Relaxed surfaces of CsRbMoHfN4 (P213)

Miller indices refer to the conventional cell with roughly a = 8.7 Å. A slab's termination, or an adsorbate's site, needn't be the most stable one. Unless it was free, the lattice is the bulk crystal's, which may come from another functional.

A (111) slab (12 Cs, 12 Hf, 12 Mo, 48 N and 12 Rb atoms), relaxed in r2SCAN with the first 36 atoms held:
96
Lattice="12.3453 0 0 6.1727 10.6914 0 0 0 30.6499" pbc="T T F"
Hf 6.173 3.564 12.38
Rb 15.021 5.109 13.23
Rb 9.259 5.82 13.23
Rb 12.756 10.454 13.23
Rb 0 0 13.9
N 12.439 2.984 14.011
N 8.71 9.118 14.011
N 15.887 9.28 14.011
N 6.173 3.564 14.398
Cs 3.341 1.635 14.554
Cs 9.259 2.076 14.554
Cs 5.918 6.981 14.554
Cs 12.345 7.128 14.969
Mo 12.621 3.404 15.805
Mo 8.983 8.75 15.805
Mo 15.432 9.228 15.805
N 14.116 4.478 16.006
N 9.165 6.919 16.006
N 13.755 9.986 16.006
Mo 6.173 3.564 16.256
N 11.105 4.28 16.424
N 15.432 7.477 16.424
N 10.5 9.626 16.424
N 12.894 1.836 16.75
N 7.488 9.298 16.75
N 16.654 10.249 16.75
N 5.718 1.89 16.903
N 7.85 4.007 16.903
N 4.951 4.795 16.903
Hf 9.457 5.231 17.097
Hf 15.432 5.574 17.097
Hf 12.147 10.577 17.097
Hf 0 0 17.42
Rb 8.849 1.545 18.27
Rb 3.086 2.256 18.27
Rb 6.583 6.891 18.27
Rb 12.907 4.033 8.584
Rb 9.384 8.188 8.584
Rb 14.745 9.162 8.584
Rb 6.173 3.564 8.903
N 8.575 1.833 9.026
N 3.472 2.348 9.026
N 6.47 6.51 9.026
N 12.345 7.128 9.23
Cs 5.676 0.103 9.64
Cs 9.418 4.865 9.64
Cs 3.423 5.724 9.64
Cs 0 0 10.004
Mo 8.915 1.544 10.734
Mo 3.052 2.198 10.734
Mo 6.551 6.949 10.734
N 13.665 2.896 10.955
Mo 12.345 7.128 11.021
N 8.021 8.1 10.955
N 15.35 10.386 10.955
N 3.108 0.372 11.294
N 10.469 2.506 11.294
N 4.941 7.814 11.294
N 7.391 2.094 11.715
N 4.291 3.244 11.715
N 6.836 5.353 11.715
N 11.807 5.432 11.671
N 14.083 7.509 11.671
N 11.146 8.441 11.671
Hf 12.076 3.461 12.023
Hf 15.655 8.728 12.023
Hf 9.305 9.194 12.023
Rb 12.345 7.128 18.883
N 14.884 5.524 19.092
N 9.687 5.731 19.092
N 12.465 10.128 19.092
N 0 0 19.467
Cs 12.225 3.413 19.863
Cs 15.623 8.881 19.863
Cs 9.188 9.089 19.863
Cs 6.173 3.564 19.997
Mo 15.265 5.327 20.839
Mo 9.326 5.499 20.839
Mo 12.445 10.557 20.839
N 4.727 0.852 21.217
N 7.788 0.895 21.189
N 3.053 3.499 21.189
N 9.244 3.668 21.217
N 4.547 6.171 21.217
N 7.676 6.298 21.189
Mo 0 0 21.258
N 1.63 0.718 21.811
N 10.909 1.053 21.811
N 13.852 6.102 21.768
N 10.704 6.335 21.768
N 5.979 8.921 21.811
N 12.48 8.945 21.768
Hf 3.237 1.769 22.089
Hf 9.195 1.919 22.089
Hf 6.086 7.004 22.089
Hf 12.345 7.128 22.463

A (110) slab (8 Cs, 8 Hf, 8 Mo, 32 N and 8 Rb atoms), relaxed in r2SCAN with the first 28 atoms held:
64
Lattice="8.7295 0 0 0 12.3453 0 0 0 28.1204" pbc="T T F"
N 7.477 4.763 11.968
Rb 2.473 9.259 12.107
Mo 6.742 3.086 12.241
N 8.121 1.864 12.423
Cs 4.185 0.254 12.517
Rb 1.892 3.497 12.517
Hf 8.589 6.371 12.517
N 7.424 8.018 12.517
Mo 6.352 9.535 12.517
Hf 0.14 0 12.715
Cs 4.545 6.173 12.771
N 7.345 11.03 12.972
N 4.973 9.353 13.739
N 5.67 3.086 13.758
N 1.305 0 14.363
N 0.608 6.079 14.381
N 2.98 4.402 15.148
Cs 0.18 9.259 15.349
Hf 4.505 3.086 15.405
Cs 8.55 2.832 15.603
Mo 1.987 5.897 15.603
N 3.06 7.413 15.603
Hf 4.225 9.061 15.603
Rb 6.257 11.935 15.603
N 3.756 1.222 15.697
Mo 2.378 0 15.879
Rb 6.837 6.173 16.014
N 3.113 10.668 16.152
Cs 0.92 9.324 7.823
N 0.696 0.19 8.433
N 0.916 6.311 8.609
Cs 0.269 3.292 8.909
N 3.282 11.093 8.959
Hf 4.433 9.56 9.195
N 3.299 7.989 9.346
Hf 4.147 3.029 9.523
Mo 1.987 0.041 9.586
N 3.406 4.824 9.654
Mo 2.258 6.395 9.72
Rb 6.529 6.392 9.688
N 2.721 1.79 9.916
Rb 7.008 12.332 9.927
N 5.723 2.662 10.712
N 5.599 9.764 10.802
N 1.245 11.746 11.163
N 1.568 6.531 11.434
N 5.932 8.901 16.686
N 5.61 3.685 16.958
N 1.235 5.668 17.318
N 1.358 0.425 17.408
N 7.085 1.297 18.205
Rb 2.644 3.1 18.193
Rb 2.164 9.04 18.432
Mo 6.623 9.037 18.401
Mo 6.352 3.046 18.534
N 7.771 10.607 18.466
Hf 8.511 0.058 18.597
N 7.663 7.443 18.774
Hf 0.068 5.872 18.925
N 7.647 4.339 19.161
Cs 4.634 12.14 19.211
N 5.281 9.121 19.511
N 5.061 2.896 19.687
Cs 5.285 6.107 20.298

A (111) slab (12 Cs, 12 Hf, 12 Mo, 48 N and 12 Rb atoms), relaxed in r2SCAN with the first 39 atoms held:
96
Lattice="12.3453 0 0 6.1727 10.6914 0 0 0 30.8297" pbc="T T F"
Rb 8.849 1.545 12.56
Rb 3.086 2.256 12.56
Rb 6.583 6.891 12.56
Rb 12.345 7.128 13.23
N 14.883 5.554 13.341
N 9.714 5.717 13.341
N 12.439 10.112 13.341
N 0 0 13.728
Cs 12.091 3.417 13.883
Cs 15.686 8.763 13.883
Cs 9.259 9.203 13.883
Cs 6.173 3.564 14.299
Mo 15.156 5.186 15.135
Mo 9.259 5.664 15.135
Mo 12.621 10.532 15.135
N 7.943 0.914 15.336
N 2.993 3.355 15.336
N 7.582 6.422 15.336
Mo 0 0 15.585
N 4.932 0.716 15.754
N 9.259 3.913 15.754
N 4.327 6.062 15.754
N 13.661 5.734 16.079
N 10.481 6.685 16.079
N 12.894 8.964 16.079
N 1.677 0.443 16.233
N 11.123 1.231 16.233
N 5.718 9.018 16.233
Hf 3.284 1.668 16.426
Hf 9.259 2.011 16.426
Hf 5.975 7.013 16.426
Hf 12.345 7.128 16.75
Rb 12.756 3.327 17.6
Rb 8.849 8.673 17.6
Rb 15.432 9.383 17.6
Rb 6.173 3.564 18.27
N 8.71 1.991 18.381
N 3.541 2.153 18.381
N 6.266 6.548 18.381
Rb 0 0 8.127
N 12.377 2.843 8.441
N 8.619 9.242 8.441
N 16.04 9.297 8.441
Cs 3.608 1.674 8.582
Cs 9.092 2.288 8.582
Cs 5.818 6.73 8.582
N 6.173 3.564 8.849
Cs 12.345 7.128 8.955
Mo 12.647 3.364 10.102
Mo 8.935 8.749 10.102
Mo 15.454 9.27 10.102
N 14.158 4.476 10.22
N 9.143 6.883 10.22
N 13.735 10.023 10.22
Mo 6.173 3.564 10.6
N 11.105 4.284 10.723
N 15.429 7.475 10.723
N 10.503 9.624 10.723
N 12.954 1.833 11.152
N 5.641 1.863 11.237
N 7.911 3.953 11.237
N 4.966 4.875 11.237
N 7.456 9.247 11.152
N 16.626 10.302 11.152
Hf 9.46 5.224 11.332
Hf 15.436 5.581 11.332
Hf 12.139 10.578 11.332
Hf 0 0 11.699
Cs 9.502 5.23 18.813
Cs 15.41 5.614 18.813
N 12.345 7.128 18.849
Cs 12.124 10.538 18.813
Cs 0 0 19.287
Mo 8.996 1.697 20.145
Mo 3.145 2.052 20.145
Mo 6.378 6.942 20.145
N 13.763 2.712 20.4
N 7.813 8.107 20.4
N 15.46 10.563 20.4
N 3.288 0.251 20.638
N 10.484 2.722 20.638
N 4.745 7.718 20.638
Mo 12.345 7.128 20.66
N 7.429 2.189 21.039
N 4.354 3.163 21.039
N 6.735 5.34 21.039
N 12.157 5.372 21.298
N 13.96 7.843 21.298
N 10.919 8.168 21.298
Hf 12.179 3.387 21.379
Hf 15.668 8.853 21.379
Hf 9.189 9.142 21.379
Hf 6.173 3.564 21.708
Rb 15.15 5.279 22.529
Rb 9.342 5.623 22.529
Rb 12.544 10.481 22.529

A (221) slab (16 Cs, 16 Hf, 16 Mo, 64 N and 16 Rb atoms), relaxed in r2SCAN with the first 52 atoms held:
128
Lattice="12.3453 0 0 6.1727 18.518 0 0 0 29.5992" pbc="T T F"
Rb 9.259 16.871 12.486
N 14.116 8.105 12.613
Mo 12.621 7.017 12.711
Rb 15.021 16.187 12.68
Mo 6.173 7.293 13.102
N 11.105 8.029 13.069
N 4.951 8.654 13.39
Hf 15.432 9.457 13.364
Cs 18.264 18.348 13.444
Hf 9.457 9.127 13.457
N 7.85 7.896 13.604
Cs 6.173 0.085 13.804
Mo 9.259 2.334 14.036
N 7.582 3.118 14.024
N 12.894 5.765 14.048
N 12.439 14.355 14.01
Rb 6.583 11.043 14.135
Mo 2.81 1.874 14.166
N 5.718 5.859 14.18
N 6.173 15.018 14.224
N 4.327 2.885 14.524
N 10.481 3.573 14.668
Rb 12.345 11.453 14.715
Cs 9.259 13.628 14.779
N 2.993 0.166 14.859
N 1.316 2.658 14.926
Hf 5.975 3.983 14.912
Cs 15.686 13.204 14.899
N 9.259 0.817 15.109
Hf 12.345 4.181 15.192
N 9.714 10.126 15.206
N 14.883 9.97 15.25
Rb 3.086 6.583 15.396
N 14.116 16.335 15.523
Rb 8.849 5.899 15.59
Mo 12.621 15.248 15.621
Mo 6.173 15.524 16.012
N 11.105 16.259 15.979
N 17.296 16.884 16.299
Hf 15.432 17.687 16.274
Cs 12.091 8.061 16.354
Hf 9.457 17.357 16.367
N 7.85 16.126 16.514
Cs 6.173 8.315 16.714
N 6.266 4.067 16.919
Mo 9.259 10.564 16.946
N 7.582 11.348 16.934
Rb 0.41 0.755 17.045
N 12.894 13.996 16.957
N 12.345 4.73 17.134
Mo 15.156 10.104 17.076
N 5.718 14.089 17.09
N 5.795 16.463 8.479
Cs 15.004 15.538 8.699
N 12.411 17.076 8.659
Rb 6.108 13.613 8.879
Cs 9.567 15.413 8.942
N 8.561 12.178 9.581
N 16.024 12.21 9.566
N 1.036 0.203 9.979
Mo 5.993 17.211 10.023
Mo 12.141 17.722 10.231
N 4.242 0.073 10.263
Hf 2.653 1.163 10.411
Cs 5.941 10.072 10.475
Cs 3.24 6.593 10.571
Hf 9.308 0.8 10.682
Cs 12.322 10.412 10.708
N 16.577 17.718 10.671
N 7.411 0.395 10.783
Cs 9.269 6.641 10.863
N 13.697 13.409 11.054
N 6.795 15.946 11.132
N 12.429 6.174 11.165
Mo 15.422 12.645 11.163
Mo 8.934 12.217 11.294
N 6.194 6.806 11.384
N 12.039 16.284 11.424
Rb 6.103 3.101 11.517
N 10.426 13.37 11.587
Rb 12.308 3.438 11.903
N 16.601 13.909 11.891
N 9.245 10.466 11.975
Hf 12.141 14.33 11.957
N 7.401 12.865 12.168
N 2.545 1.76 12.332
N 9.767 1.889 12.303
N 15.393 11.112 12.285
Hf 6.152 14.432 12.282
N 4.361 11.147 17.327
Rb 6.169 0.956 17.544
Cs 3.081 3.188 17.483
N 10.543 11.798 17.546
Cs 9.478 2.833 17.654
Hf 5.966 12.224 17.695
N 3.019 8.409 17.822
N 13.62 10.888 17.799
N 9.288 8.958 17.944
N 3.452 0.007 18.025
Hf 12.368 12.408 18.018
N 14.843 18.225 18.127
Rb 15.352 15.012 18.317
Mo 6.329 4.896 18.523
N 7.785 6.086 18.549
Rb 9.621 14.773 18.517
N 4.687 5.765 18.784
Mo 12.314 5.212 18.889
Hf 9.161 7.385 19.109
N 10.909 6.435 19.198
Hf 3.27 7.042 19.212
N 13.936 6.03 19.388
N 11.073 0.658 19.758
Rb 12.529 8.963 19.787
Mo 3.323 0.09 19.865
N 6.585 3.626 19.852
Cs 6.342 16.475 19.883
Mo 15.479 18.411 19.853
N 12.066 3.71 19.958
N 1.76 1.176 20.308
N 4.91 0.95 20.549
N 15.601 16.819 20.534
N 9.402 16.983 20.485
Hf 12.313 1.826 20.639
N 8.066 0.977 20.885
Rb 3.152 3.781 20.909
Rb 9.295 4.309 20.917
Hf 6.451 2.02 21.043
Cs 12.47 16.739 21.322

A (201) slab (12 Cs, 12 Hf, 12 Mo, 48 N and 12 Rb atoms), relaxed in r2SCAN with the first 36 atoms held:
96
Lattice="8.7295 0 0 0 19.5196 0 0 0 27.8322" pbc="T T F"
N 1.252 14.649 11.777
Rb 1.892 18.933 11.834
Rb 6.257 8.395 12.094
Mo 2.378 8.871 12.226
N 5.617 12.678 12.152
N 8.121 17.355 12.262
Cs 0.18 5.775 12.699
N 0.608 2.453 12.787
Cs 4.185 15.857 12.86
Hf 4.225 5.668 13.003
N 3.113 7.366 13.015
Hf 0.14 15.678 13.128
N 5.67 18.936 13.141
N 3.06 4.105 13.524
N 1.385 9.776 13.5
Rb 2.473 12.558 13.527
Mo 6.352 12.95 13.829
N 7.345 14.512 13.788
N 2.98 1.104 14.044
Mo 1.987 2.666 14.003
Rb 6.837 3.058 14.305
N 5.749 5.84 14.332
N 7.424 11.511 14.308
N 1.305 16.199 14.691
Hf 4.505 19.457 14.704
N 7.477 8.249 14.817
Hf 8.589 9.948 14.829
N 4.973 13.163 15.046
Cs 8.55 19.278 14.973
Cs 4.545 9.84 15.133
Mo 6.742 6.745 15.606
N 3.756 17.781 15.571
N 1.252 2.938 15.681
Rb 1.892 7.221 15.738
Rb 6.257 16.202 15.998
N 5.617 0.966 16.056
Rb 6.457 2.342 7.788
Mo 2.322 1.018 8.395
N 5.546 4.906 8.427
Cs 0.245 17.27 8.695
Cs 4.403 8.072 8.827
N 0.779 14.259 8.998
Hf 4.244 17.464 9.141
N 3.085 19.123 9.159
Rb 2.748 4.771 9.398
Hf 8.514 8.292 9.412
N 7.039 9.722 9.429
N 1.548 2.027 9.607
N 3.079 16.064 9.667
N 6.154 10.515 9.769
Mo 6.373 5.153 9.939
N 7.454 6.766 9.872
Mo 2.097 14.411 10.106
N 3.174 12.841 10.154
N 7.382 3.594 10.356
Rb 6.928 14.696 10.398
N 5.751 17.528 10.405
N 1.262 8.444 10.747
Hf 4.6 11.588 10.791
Hf 8.614 2.142 10.916
N 7.54 0.433 10.969
Cs 0.069 11.645 11.086
N 4.993 5.411 11.173
Cs 4.604 2.007 11.283
N 3.743 10.005 11.707
Mo 6.757 18.458 11.714
N 8.107 5.611 16.125
Mo 2.392 16.678 16.118
Cs 0.239 13.609 16.549
Cs 4.433 3.971 16.746
N 0.629 10.204 16.66
Hf 4.25 13.474 16.917
N 3.175 15.182 16.863
Hf 0.235 4.028 17.042
N 5.627 7.172 17.085
Rb 2.563 0.919 17.434
N 1.386 17.608 17.427
N 3.017 12.022 17.476
Mo 6.462 1.205 17.726
N 7.539 2.775 17.679
Mo 2.008 10.462 17.893
N 3.089 8.849 17.96
N 1.789 5.101 18.063
N 5.913 13.588 18.225
N 7.444 19.071 18.165
N 2.674 5.894 18.403
Hf 4.149 7.324 18.42
Rb 7.112 10.845 18.435
N 7.45 16.012 18.673
Hf 8.609 17.671 18.691
N 5.144 1.356 18.835
Cs 0.039 7.544 19.006
Cs 4.61 17.865 19.137
N 1.182 10.709 19.405
Mo 6.687 14.597 19.437
Rb 2.092 13.274 20.044
